Relaxed structures from a DFT study of interstitial H in amorphous In2O3

They can include metastable forms and reference structures, such as a clean host or a free molecule. Learned potentials proposed many of the starting structures, and made any amorphous part.

A periodic cell (HIn72O108, charge +1), relaxed in r2SCAN:
181
Lattice="13.4625 0 0 0 13.4625 0 0 0 13.4625" pbc="T T T"
In 5.438 3.158 0.095
O 11.844 6.85 0.114
O 7.357 6.887 0.075
O 12.502 9.636 0.231
In 0.856 3.011 0.309
In 12.486 0.351 0.591
O 1.157 7.261 0.623
In 4.876 10.4 0.644
In 6.927 13.289 0.609
O 12.566 4.179 0.69
O 9.67 4.508 0.66
In 5.409 6.713 0.729
O 10.873 1.646 0.906
O 2.634 10.434 0.917
O 5.337 1.166 0.952
In 8.474 10.465 0.996
O 0.275 12.182 1.011
O 8.181 1.484 1.181
In 10.922 8.256 1.295
O 6.742 4.03 1.433
O 2.717 3.017 1.493
O 2.859 0.079 1.649
In 8.197 5.703 1.579
O 3.505 6.224 1.564
In 13.058 6.007 1.718
In 2.732 8.307 1.668
O 0.083 1.801 1.9
In 12.239 10.937 1.903
O 5.753 11.928 1.867
O 8.4 12.297 1.949
In 9.77 0.344 2.231
In 11.732 2.889 2.443
O 4.649 9.185 2.434
O 9.577 7.089 2.485
O 10.438 10.001 2.506
In 1.844 11.767 2.45
O 6.335 6.431 2.659
In 4.669 0.097 2.83
In 7.82 2.795 2.806
In 3.029 4.592 2.82
O 1.067 5.192 2.839
O 12.416 7.68 2.764
O 7.732 9.73 2.901
O 11.471 12.726 2.924
In 1.928 1.632 3.001
O 0.403 10.292 3.13
O 11.914 4.734 3.422
O 9.829 2.102 3.458
In 6.255 8.316 3.469
O 8.378 4.75 3.583
O 3.533 11.741 3.738
In 7.093 11.671 3.71
O 2.418 8.296 3.777
O 1.213 13.288 3.833
O 6.433 0.218 3.894
In 9.369 8.587 4.021
O 6.234 3.009 4.094
In 0.329 8.272 4.126
H 13.231 10.938 4.225
In 10.175 5.484 4.259
O 3.61 1.129 4.42
O 2.003 3.312 4.386
O 4.244 5.165 4.389
O 12.493 2.098 4.493
In 6.39 5.088 4.458
In 3.865 9.837 4.558
In 10.608 11.599 4.612
In 0.234 4.494 4.683
O 8.736 12.434 4.781
In 13.001 0.104 4.972
O 7.644 7.775 4.962
O 12.698 11.387 5.003
O 10.523 7.188 5.242
O 4.913 8.084 5.179
O 5.872 10.661 5.192
O 0.974 6.468 5.31
In 3.216 6.735 5.282
In 2.784 12.821 5.39
In 6.475 1.529 5.504
O 10.047 9.871 5.534
In 10.688 2.059 5.599
In 3.284 2.921 5.974
O 10.344 4.132 5.982
O 13.048 8.825 6.014
O 11.085 13.345 5.963
O 8.576 1.83 6.147
O 2.48 10.464 6.087
O 6.906 4.632 6.486
In 6.703 8.835 6.479
O 0.953 12.782 6.504
O 13.26 4.175 6.658
In 11.029 8.484 6.747
In 0.368 10.702 6.723
In 8.762 13.191 6.722
O 5.069 2.278 6.894
O 6.7 0.012 7.056
O 1.971 1.807 7.119
O 3.743 4.791 7.076
O 2.763 7.551 7.104
O 3.982 12.837 7.149
In 5.798 11.575 7.242
In 8.645 3.81 7.269
In 0.597 7.282 7.291
O 7.655 10.565 7.428
In 11.592 4.966 7.603
O 11.615 1.843 7.721
O 5.038 9.733 7.809
In 5.517 4.107 8.021
O 12.056 6.987 7.989
In 2.996 9.508 7.995
In 0.288 2.643 8.08
O 6.865 7.587 8.12
In 2.07 13.385 8.223
O 9.675 5.363 8.333
O 0.933 9.171 8.324
O 12.58 11.312 8.319
In 11.675 13.214 8.303
O 9.673 12.507 8.383
In 5.199 0.686 8.472
O 10.069 8.755 8.571
In 3.155 6.093 8.686
O 1.139 5.93 8.774
O 8.97 2.492 8.887
O 0.242 0.566 9.02
In 9.065 10.534 9
In 8.216 6.531 9.239
O 2.265 11.367 9.197
O 12.386 3.901 9.318
O 7.093 4.696 9.399
O 3.816 7.923 9.529
O 5.634 2.387 9.556
In 5.812 8.739 9.558
O 5.687 12.324 9.611
O 3.419 0.651 9.7
O 1.563 3.181 9.744
In 10.854 2.532 9.803
O 4.271 4.723 9.871
In 11.206 7.489 9.919
In 0.258 10.368 9.881
In 3.454 2.725 10.373
In 7.559 2.656 10.36
O 7.553 9.738 10.41
O 11.366 0.564 10.454
In 0.556 4.909 10.465
In 3.751 12.038 10.577
O 10.009 11.216 10.771
O 9.404 7.075 10.905
O 6.547 7.192 10.866
O 12.296 8.991 10.902
In 0.052 0.244 11.003
O 4.645 10.075 10.962
In 5.917 5.255 11.149
O 12.442 6.155 11.156
In 3.241 8.513 11.443
In 6.532 11.263 11.447
O 13.132 11.691 11.446
O 1.897 6.846 11.457
O 10.405 3.523 11.601
O 1.431 9.538 11.625
In 9.758 13.091 11.63
O 8.609 1.351 11.658
O 2.244 12.78 11.966
O 6.954 3.622 12.095
In 8.014 8.263 12.081
In 11.304 10.483 12.174
O 3.961 2.254 12.307
O 1.464 4.299 12.328
In 0.03 7.831 12.328
O 0.141 1.391 12.636
O 4.938 12.225 12.635
O 7.971 12.261 12.604
In 11.21 5.078 12.668
O 4.675 5.175 12.864
In 1.212 11.158 12.89
In 2.595 5.807 13.115
In 3.635 0.408 13.197
In 9.172 2.721 13.16
O 9.644 9.235 13.228
O 6.782 9.853 13.253
O 10.991 12.402 13.315
O 4.13 8.274 13.354

A periodic cell (HIn72O108, charge +1), relaxed in HSE06:
181
Lattice="13.4625 0 0 0 13.4625 0 0 0 13.4625" pbc="T T T"
In 5.466 3.155 0.049
O 11.898 6.847 0.128
O 7.35 6.959 0.114
O 12.454 9.637 0.245
In 0.817 2.995 0.296
In 12.485 0.321 0.588
O 9.649 4.532 0.581
O 1.172 7.28 0.63
In 6.934 13.273 0.605
In 5.406 6.701 0.719
In 4.893 10.408 0.662
O 12.586 4.19 0.778
O 5.355 1.171 0.932
O 2.637 10.445 0.937
O 10.909 1.634 0.97
O 0.259 12.151 1.014
O 8.218 1.473 1.146
In 8.505 10.368 1.093
In 10.932 8.231 1.281
O 6.748 4.036 1.399
O 2.632 3.062 1.513
O 3.506 6.223 1.546
O 2.866 0.091 1.645
In 8.202 5.709 1.551
In 13.099 6.027 1.741
In 2.75 8.312 1.667
O 0.083 1.772 1.895
In 12.242 10.891 1.933
O 5.745 11.949 1.876
O 8.397 12.271 1.892
In 9.758 0.318 2.24
O 4.656 9.194 2.447
In 11.776 2.833 2.533
O 9.577 7.086 2.463
O 10.409 9.954 2.468
In 1.835 11.777 2.454
In 7.851 2.807 2.746
O 6.33 6.418 2.662
In 4.666 0.113 2.82
In 3.001 4.619 2.827
O 12.426 7.684 2.781
O 1.1 5.347 2.943
O 7.699 9.723 2.945
O 11.419 12.651 2.911
In 1.914 1.639 2.997
O 0.4 10.299 3.15
O 9.809 2.069 3.462
O 11.941 4.693 3.48
O 8.394 4.75 3.547
In 6.233 8.288 3.487
In 7.067 11.665 3.72
O 2.417 8.304 3.771
O 3.509 11.746 3.751
O 1.202 13.296 3.829
O 6.392 0.185 3.927
In 9.362 8.548 4.018
O 6.283 2.973 4.051
In 0.34 8.276 4.14
H 13.229 10.941 4.249
In 10.185 5.438 4.271
O 3.582 1.146 4.388
O 1.976 3.326 4.39
In 6.376 5.036 4.412
O 4.233 5.194 4.378
O 12.447 2.014 4.51
In 3.859 9.853 4.564
In 10.607 11.598 4.644
In 0.263 4.571 4.729
O 8.723 12.403 4.782
In 13.018 0.076 5.014
O 7.63 7.81 4.975
O 12.704 11.381 5.023
O 10.493 7.148 5.245
O 4.897 8.106 5.183
O 5.854 10.672 5.215
In 3.214 6.768 5.278
O 0.987 6.51 5.371
In 2.789 12.853 5.376
In 6.502 1.529 5.496
O 10.083 9.836 5.487
In 10.672 2.014 5.636
In 3.25 2.91 5.978
O 10.336 4.092 5.987
O 13.054 8.825 6.028
O 11.083 13.308 5.976
O 2.476 10.419 6.106
O 8.576 1.787 6.184
O 6.89 4.579 6.441
In 6.705 8.868 6.483
O 0.981 12.768 6.494
O 13.235 4.17 6.664
In 11.038 8.458 6.723
In 0.387 10.691 6.735
In 8.722 13.133 6.728
O 5.053 2.258 6.845
O 6.679 0.001 7.051
O 1.946 1.805 7.12
O 3.733 4.751 7.089
O 2.782 7.527 7.128
O 3.96 12.84 7.135
In 8.636 3.827 7.253
In 0.602 7.295 7.333
In 5.773 11.575 7.261
O 7.652 10.597 7.433
In 11.571 4.964 7.606
O 11.625 1.81 7.72
O 5.038 9.731 7.825
In 5.508 4.07 7.987
O 12.056 6.976 7.993
In 3.006 9.484 7.997
In 0.27 2.634 8.084
O 6.903 7.642 8.127
In 2.061 13.379 8.225
O 9.644 5.409 8.266
O 0.951 9.171 8.344
O 12.635 11.339 8.331
In 11.667 13.198 8.298
In 5.178 0.684 8.447
O 9.672 12.489 8.374
O 10.15 8.823 8.551
In 3.156 6.074 8.686
O 1.149 5.943 8.806
O 8.991 2.59 8.905
O 0.254 0.569 9.03
In 9.059 10.525 9.008
In 8.199 6.523 9.232
O 2.271 11.369 9.197
O 12.36 3.894 9.295
O 7.051 4.718 9.352
O 5.653 2.375 9.504
O 3.832 7.893 9.552
In 5.811 8.731 9.566
O 5.644 12.326 9.587
O 3.415 0.666 9.678
In 10.853 2.514 9.826
O 1.538 3.181 9.756
O 4.239 4.685 9.861
In 11.215 7.531 9.915
In 0.279 10.376 9.894
In 7.547 2.675 10.342
O 11.362 0.538 10.412
In 3.428 2.709 10.371
O 7.536 9.747 10.417
In 0.516 4.896 10.453
In 3.742 12.034 10.571
O 9.392 7.129 10.85
O 9.992 11.203 10.784
O 6.55 7.183 10.871
O 12.317 9.004 10.919
O 4.645 10.072 10.945
In 0.008 0.24 10.995
In 5.861 5.266 11.102
O 12.443 6.178 11.151
In 6.507 11.272 11.438
O 1.914 6.877 11.489
In 3.254 8.522 11.456
O 13.154 11.692 11.457
O 8.766 1.473 11.572
O 1.45 9.558 11.642
In 9.732 13.096 11.579
O 10.648 3.459 11.677
O 6.871 3.648 12.014
O 2.265 12.786 11.966
In 8.014 8.28 12.072
In 11.307 10.506 12.18
O 3.946 2.251 12.306
In 0.055 7.836 12.324
O 1.384 4.338 12.351
O 7.857 12.474 12.423
O 0.128 1.362 12.637
O 4.901 12.19 12.643
In 11.283 5.081 12.708
O 4.66 5.19 12.85
In 1.247 11.183 12.892
In 2.585 5.799 13.113
In 3.655 0.398 13.195
In 9.356 2.665 13.176
O 9.634 9.219 13.226
O 10.979 12.45 13.248
O 6.823 9.937 13.27
O 4.158 8.302 13.366

A periodic cell (HIn72O108, charge -1), relaxed in r2SCAN:
181
Lattice="13.4625 0 0 0 13.4625 0 0 0 13.4625" pbc="T T T"
In 5.34 3.247 0.059
O 3.987 8.378 0.083
In 0.662 2.959 0.291
O 11.656 6.842 0.268
O 7.264 7.11 0.291
O 12.276 9.516 0.405
O 9.497 4.637 0.543
O 3.113 11.337 0.478
In 6.978 13.424 0.457
In 4.902 10.343 0.742
In 12.446 0.105 0.839
In 5.306 6.743 0.849
O 1.015 6.988 0.817
In 8.335 10.645 0.844
O 5.396 1.24 0.886
O 12.519 4.147 0.928
O 10.895 1.632 0.98
O 0.256 11.898 1.115
O 8.207 1.585 1.155
In 10.727 8.361 1.332
O 2.439 3.35 1.526
O 6.585 4.146 1.476
O 2.946 0.36 1.627
In 8.12 5.779 1.646
O 3.426 6.257 1.658
O 5.813 12.014 1.721
In 12.829 5.997 1.858
In 2.556 8.226 1.862
O 8.397 12.4 1.884
O 0.054 1.721 1.979
In 9.709 0.426 2.346
In 2.093 11.895 2.253
In 12.877 10.182 2.38
In 11.74 2.874 2.527
O 4.615 9.173 2.543
O 9.587 7.111 2.603
O 1.499 9.872 2.604
In 7.779 2.868 2.732
In 4.76 0.217 2.767
O 6.25 6.461 2.798
O 7.745 9.788 2.788
O 10.637 10.008 2.773
In 1.953 1.745 2.933
O 12.614 7.982 2.86
O 11.521 13.029 2.923
In 2.743 4.813 2.975
O 0.858 5.66 3.298
O 9.773 2.2 3.511
O 11.817 4.786 3.538
In 6.345 8.374 3.542
O 8.311 4.79 3.599
In 7.089 11.662 3.645
O 3.69 11.792 3.685
O 1.317 13.309 3.673
O 6.468 0.185 3.902
O 6.248 2.919 4.075
O 2.584 7.922 4.085
In 9.545 8.647 4.154
O 3.621 1.263 4.349
O 1.858 3.346 4.385
In 6.284 4.988 4.442
In 10.066 5.485 4.402
In 0.518 7.638 4.387
O 12.869 11.175 4.375
In 10.748 11.516 4.417
O 12.475 2.169 4.535
O 4.151 4.947 4.516
In 3.831 9.76 4.5
In 12.963 0.047 4.579
O 8.836 12.338 4.655
In 0.079 4.356 4.856
O 7.793 7.925 4.997
O 5.887 10.59 5.167
In 2.81 12.887 5.227
O 5.037 8.016 5.296
O 10.661 7.162 5.357
In 6.542 1.491 5.527
In 10.681 1.963 5.669
In 3.429 6.598 5.669
O 10.232 9.939 5.692
O 1.149 6.196 5.817
In 3.3 2.982 5.884
O 11.246 13.221 5.87
O 10.282 4.077 6.033
O 2.437 10.414 5.955
O 13.227 8.697 6.102
O 8.615 1.678 6.218
In 0.302 10.756 6.274
O 0.913 12.826 6.261
O 6.856 4.523 6.463
In 6.732 8.833 6.527
In 8.71 12.881 6.649
O 5.029 2.237 6.832
O 13.1 4.093 6.794
In 11.191 8.518 6.854
O 3.972 12.86 6.976
O 6.693 13.381 6.979
O 1.949 1.969 7.15
O 3.789 4.853 7.148
In 5.72 11.511 7.245
In 8.586 3.734 7.284
O 7.694 10.641 7.403
O 2.951 7.54 7.472
In 0.7 7.215 7.609
O 11.546 1.764 7.727
In 11.488 5.006 7.664
O 4.997 9.627 7.869
In 2.917 9.66 7.873
In 2.05 13.452 8.018
In 0.152 2.541 8.126
In 5.497 3.96 8.065
O 12.107 6.973 8.131
O 12.635 11.15 8.052
O 7.027 7.641 8.18
In 11.732 13.104 8.161
O 9.572 5.36 8.31
O 9.731 12.45 8.338
In 5.195 0.634 8.422
O 1.084 8.986 8.626
O 10.141 8.742 8.669
O 2.259 11.501 8.835
O 0.193 0.386 8.926
In 3.181 5.976 8.916
O 8.907 2.564 8.975
O 1.181 5.689 8.984
In 9.1 10.516 9.033
O 12.229 3.891 9.341
O 5.812 2.266 9.449
O 6.949 4.768 9.409
In 8.262 6.48 9.381
O 5.563 12.19 9.392
O 3.39 0.662 9.555
In 5.86 8.617 9.613
In 10.78 2.46 9.831
In 0.351 10.513 9.766
O 4.111 4.36 9.906
In 11.341 7.645 10.034
O 1.14 2.753 10.061
O 4.314 7.188 10.196
O 11.38 0.553 10.419
O 7.619 9.736 10.421
In 3.177 2.553 10.459
In 7.524 2.75 10.479
In 3.597 11.924 10.498
In 0.306 4.732 10.574
O 10.101 11.189 10.777
O 6.864 7.118 10.916
O 4.782 9.947 10.876
In 0.138 0.379 10.996
O 12.478 9.085 11.041
In 5.641 5.403 11.062
O 9.618 6.956 11.128
O 2.141 10.257 11.082
O 12.419 6.224 11.264
In 6.479 11.283 11.322
O 13.167 11.735 11.395
In 3.267 8.568 11.526
O 10.444 3.595 11.602
In 9.791 13.098 11.577
O 8.649 1.405 11.723
O 1.796 7.107 11.669
O 2.126 13.023 11.805
O 6.707 3.79 12.035
In 8.015 8.312 12.167
O 5.013 12.537 12.158
O 1.35 4.296 12.334
In 11.431 10.612 12.269
O 3.802 2.279 12.389
In 10.73 5.471 12.435
O 7.97 12.242 12.531
In 13.413 7.867 12.611
O 13.402 1.269 12.785
In 1.317 11.196 12.785
O 4.545 5.314 12.889
In 3.645 0.312 13.126
In 9.473 2.672 13.224
In 2.462 5.792 13.175
H 1.178 9.357 13.228
O 6.686 9.914 13.171
O 9.541 9.312 13.273
O 10.93 12.448 13.258

A periodic cell (HIn72O108, charge -1), relaxed in HSE06:
181
Lattice="13.4625 0 0 0 13.4625 0 0 0 13.4625" pbc="T T T"
In 5.365 3.24 0.03
O 3.992 8.375 0.098
In 0.63 2.969 0.301
O 11.665 6.84 0.276
O 7.234 7.121 0.292
O 12.238 9.527 0.41
O 9.461 4.67 0.474
O 3.102 11.3 0.509
In 6.991 13.424 0.505
In 12.465 0.105 0.84
In 5.29 6.722 0.843
O 1.011 6.994 0.822
In 4.895 10.34 0.775
O 5.405 1.239 0.872
In 8.298 10.623 0.889
O 10.926 1.64 1.003
O 12.531 4.142 1.017
O 8.24 1.593 1.121
O 0.256 11.893 1.11
In 10.709 8.361 1.314
O 2.4 3.345 1.543
O 6.599 4.139 1.45
O 2.955 0.347 1.619
In 8.118 5.793 1.629
O 3.414 6.246 1.648
O 5.809 12.022 1.73
In 12.839 6.009 1.877
In 2.554 8.221 1.866
O 8.408 12.401 1.882
O 0.058 1.701 1.979
In 9.729 0.428 2.322
In 2.08 11.884 2.26
In 12.864 10.165 2.379
In 11.768 2.852 2.581
O 9.57 7.129 2.575
O 4.608 9.175 2.563
O 1.479 9.859 2.587
In 7.814 2.88 2.695
In 4.75 0.209 2.761
O 6.249 6.45 2.794
O 7.68 9.808 2.789
O 10.623 9.981 2.783
In 1.948 1.736 2.926
O 12.622 7.975 2.881
O 11.503 13.003 2.922
In 2.732 4.809 2.973
O 0.868 5.675 3.312
O 9.764 2.186 3.498
In 6.33 8.355 3.544
O 8.326 4.799 3.573
O 11.836 4.772 3.586
In 7.074 11.658 3.681
O 3.662 11.783 3.699
O 1.308 13.304 3.666
O 6.429 0.159 3.924
O 6.302 2.893 4.05
O 2.584 7.928 4.085
In 9.557 8.613 4.154
O 3.597 1.26 4.324
O 1.854 3.349 4.393
In 6.279 4.946 4.409
In 10.074 5.432 4.424
In 0.532 7.657 4.397
O 12.858 11.16 4.374
In 10.735 11.498 4.424
O 12.452 2.119 4.545
O 4.156 4.978 4.488
In 3.833 9.765 4.515
In 12.955 0.018 4.568
O 8.82 12.29 4.695
In 0.106 4.397 4.883
O 7.781 7.986 4.992
O 5.867 10.609 5.205
In 2.805 12.904 5.22
O 5.034 8.034 5.299
O 10.621 7.128 5.359
In 6.566 1.484 5.524
In 10.684 1.919 5.7
In 3.437 6.607 5.659
O 10.252 9.902 5.674
O 1.145 6.215 5.825
In 3.272 2.956 5.895
O 11.261 13.194 5.866
O 10.285 4.037 6.044
O 2.423 10.373 5.963
O 13.219 8.695 6.109
O 8.622 1.651 6.246
In 0.3 10.753 6.269
O 0.931 12.81 6.253
O 6.864 4.491 6.43
In 6.728 8.868 6.527
In 8.675 12.829 6.679
O 5.019 2.231 6.787
O 13.087 4.097 6.799
In 11.185 8.483 6.839
O 3.949 12.865 6.974
O 6.675 13.376 6.978
O 1.923 1.952 7.142
O 3.794 4.836 7.13
In 8.591 3.746 7.277
In 5.697 11.519 7.269
O 7.686 10.671 7.431
O 2.959 7.523 7.466
In 0.702 7.218 7.619
O 11.574 1.735 7.733
In 11.474 4.997 7.677
In 2.919 9.646 7.867
O 4.989 9.632 7.88
In 5.506 3.945 8.03
In 2.041 13.443 8.025
In 0.145 2.539 8.123
O 12.107 6.963 8.129
O 12.691 11.18 8.065
O 9.549 5.43 8.23
O 7.057 7.699 8.185
In 11.747 13.097 8.161
O 9.755 12.426 8.329
In 5.171 0.638 8.405
O 1.099 8.983 8.624
O 10.194 8.792 8.664
O 2.278 11.497 8.846
In 3.193 5.955 8.894
O 0.21 0.397 8.959
O 8.977 2.679 9.002
O 1.196 5.732 9.015
In 9.102 10.515 9.056
O 5.925 2.253 9.335
O 12.215 3.894 9.333
O 6.926 4.796 9.38
In 8.246 6.481 9.366
O 5.531 12.204 9.391
O 3.386 0.71 9.539
In 5.861 8.617 9.614
In 0.381 10.503 9.769
In 10.809 2.451 9.888
O 4.121 4.33 9.876
O 1.139 2.825 10.027
In 11.347 7.667 10.024
O 4.314 7.17 10.184
O 11.388 0.536 10.421
O 7.609 9.755 10.44
In 3.133 2.57 10.469
In 7.543 2.758 10.454
In 3.589 11.916 10.502
In 0.286 4.751 10.566
O 10.083 11.194 10.809
O 6.867 7.117 10.912
O 4.792 9.924 10.873
In 0.115 0.336 11.018
In 5.625 5.406 11.036
O 12.476 9.089 11.05
O 9.621 6.962 11.096
O 2.158 10.249 11.094
O 12.419 6.252 11.255
In 6.456 11.294 11.336
O 13.186 11.71 11.395
In 3.286 8.562 11.535
In 9.786 13.103 11.585
O 8.77 1.483 11.662
O 10.614 3.597 11.664
O 1.808 7.13 11.701
O 2.121 13.018 11.813
O 6.675 3.78 11.978
O 4.949 12.509 12.135
In 7.981 8.326 12.17
In 11.449 10.633 12.264
O 3.814 2.278 12.373
O 1.302 4.318 12.352
In 10.721 5.516 12.412
O 7.923 12.325 12.495
In 13.413 7.871 12.614
O 13.414 1.271 12.783
In 1.334 11.189 12.793
O 4.537 5.311 12.875
In 3.643 0.323 13.117
In 9.558 2.687 13.224
In 2.45 5.792 13.175
H 1.139 9.364 13.235
O 6.67 9.954 13.181
O 10.956 12.475 13.236
O 9.487 9.306 13.299

A periodic cell (HIn72O108, charge +1), relaxed in r2SCAN:
181
Lattice="13.4625 0 0 0 13.4625 0 0 0 13.4625" pbc="T T T"
In 5.489 3.218 0.035
In 0.672 2.975 0.161
O 4.151 8.376 0.21
O 11.65 6.864 0.253
O 7.384 7.038 0.314
O 12.496 9.518 0.319
O 3.215 11.414 0.45
In 6.895 13.362 0.428
O 12.542 4.328 0.477
O 10.815 1.61 0.611
O 1.117 7.025 0.638
In 12.477 0.179 0.809
O 9.687 4.426 0.775
In 5.407 6.651 0.895
In 4.968 10.348 0.888
In 8.484 10.671 0.857
O 5.409 1.312 0.979
O 8.141 1.555 1.033
O 0.327 12.018 1.1
In 10.871 8.377 1.346
O 6.711 4.182 1.447
O 2.31 3.576 1.464
O 2.95 0.467 1.64
In 8.244 5.762 1.698
In 12.947 6.063 1.726
O 3.454 6.247 1.696
In 2.618 8.21 1.802
O 5.736 12.076 1.839
O 13.342 1.968 1.91
In 11.367 3.147 1.926
O 8.347 12.396 1.948
In 9.758 0.402 2.064
O 1.544 9.958 2.25
In 12.93 10.257 2.278
In 2.185 11.982 2.254
O 10.502 10.11 2.563
In 7.859 2.852 2.686
O 9.672 7.137 2.717
O 4.512 9.226 2.704
In 4.787 0.397 2.826
In 1.848 1.847 2.835
O 6.288 6.46 2.83
O 12.629 8.035 2.804
O 7.606 9.743 2.784
O 11.514 13.006 2.839
In 2.688 4.901 3.088
O 11.761 4.712 3.245
O 9.818 2.159 3.287
O 0.737 5.658 3.359
O 8.37 4.797 3.641
H 1.717 9.15 3.613
O 1.294 13.424 3.615
In 6.182 8.329 3.658
In 7.024 11.666 3.661
O 3.586 11.831 3.841
In 9.236 8.856 3.924
O 6.421 0.149 4.025
O 6.28 2.88 3.984
O 2.125 8.32 3.99
O 3.6 1.393 4.316
O 1.825 3.361 4.335
In 10.171 5.555 4.335
O 12.899 11.108 4.277
In 6.285 4.931 4.406
In 10.75 11.461 4.352
In 12.943 13.453 4.519
O 12.508 2.043 4.64
In 13.312 4.013 4.626
O 4.156 5.024 4.56
In 0.154 7.403 4.577
In 3.841 9.867 4.708
O 8.787 12.024 4.754
O 7.748 7.918 5.039
O 5.88 10.55 5.254
In 2.774 13.138 5.252
O 4.875 8.009 5.392
In 6.557 1.54 5.543
In 10.649 1.896 5.545
O 10.363 9.652 5.452
O 11.453 6.629 5.56
O 11.236 13.09 5.785
In 3.237 3.01 5.919
O 10.305 4.009 5.885
O 1.419 6.38 5.9
O 8.639 1.592 6.099
In 3.524 6.47 6.059
O 13.245 8.682 6.246
O 2.43 10.236 6.196
In 0.341 10.693 6.217
O 0.922 12.73 6.228
O 6.811 4.48 6.434
O 13.217 4.141 6.644
In 6.739 8.85 6.607
In 8.675 12.837 6.647
O 5.023 2.24 6.806
In 11.208 8.382 6.836
O 1.904 1.791 7.024
O 3.908 12.811 7.036
O 6.68 13.401 7.01
In 8.621 3.802 7.151
O 3.689 4.685 7.215
In 5.738 11.539 7.325
In 11.556 5.106 7.403
O 7.712 10.642 7.457
O 11.54 1.686 7.629
In 0.802 7.195 7.721
In 0.11 2.491 7.942
O 3.132 7.457 7.876
O 5.047 9.668 7.992
O 12.661 11.058 8.004
In 11.752 13.023 8.002
In 5.439 4.021 8.09
O 9.6 5.467 8.081
In 2.962 9.589 8.105
In 2.018 13.31 8.076
O 12.201 6.968 8.223
O 7.016 7.626 8.222
O 9.778 12.41 8.295
In 5.147 0.714 8.361
O 10.104 8.675 8.621
O 0.14 0.272 8.837
O 8.889 2.597 8.81
O 1.206 5.537 8.966
O 1.199 8.836 8.979
In 9.15 10.497 9.055
O 12.183 3.89 9.16
O 2.267 11.39 9.164
In 8.344 6.463 9.342
O 6.971 4.765 9.41
O 5.647 12.305 9.441
O 3.36 0.72 9.531
O 5.694 2.336 9.457
In 3.02 6.178 9.581
In 10.738 2.484 9.708
In 5.931 8.655 9.695
In 0.236 10.455 9.78
O 1.036 2.575 9.994
O 4.125 4.456 10.049
In 11.335 7.566 10.031
In 7.501 2.703 10.318
O 11.392 0.671 10.483
In 3.108 2.629 10.513
In 0.23 4.588 10.481
O 4.527 7.302 10.481
O 7.627 9.754 10.483
In 3.803 12.151 10.486
O 10.169 11.209 10.761
In 0.057 0.488 10.884
O 7.026 7.097 10.931
O 12.39 9.076 10.986
O 4.63 10.136 10.956
In 5.808 5.396 11.121
O 9.698 6.872 11.141
O 12.564 6.2 11.278
O 13.239 11.788 11.356
O 8.598 1.332 11.511
O 10.299 3.659 11.493
In 6.564 11.284 11.451
O 2.106 6.865 11.564
In 9.853 13.116 11.595
In 3.371 8.601 11.725
O 2.341 12.976 11.777
O 1.532 9.537 11.972
O 6.997 3.702 12.084
O 1.533 4.132 12.12
In 8.16 8.244 12.206
In 11.471 10.597 12.27
O 5.345 12.764 12.313
O 3.918 2.282 12.371
In 0.14 7.888 12.379
In 10.953 5.335 12.502
O 8.119 12.198 12.622
O 0.202 1.141 12.787
In 1.35 11.406 12.804
O 4.689 5.237 12.94
In 9.118 2.746 12.994
In 3.731 0.349 13.174
In 2.554 5.574 13.208
O 9.648 9.3 13.277
O 6.739 9.935 13.256
O 10.981 12.416 13.286
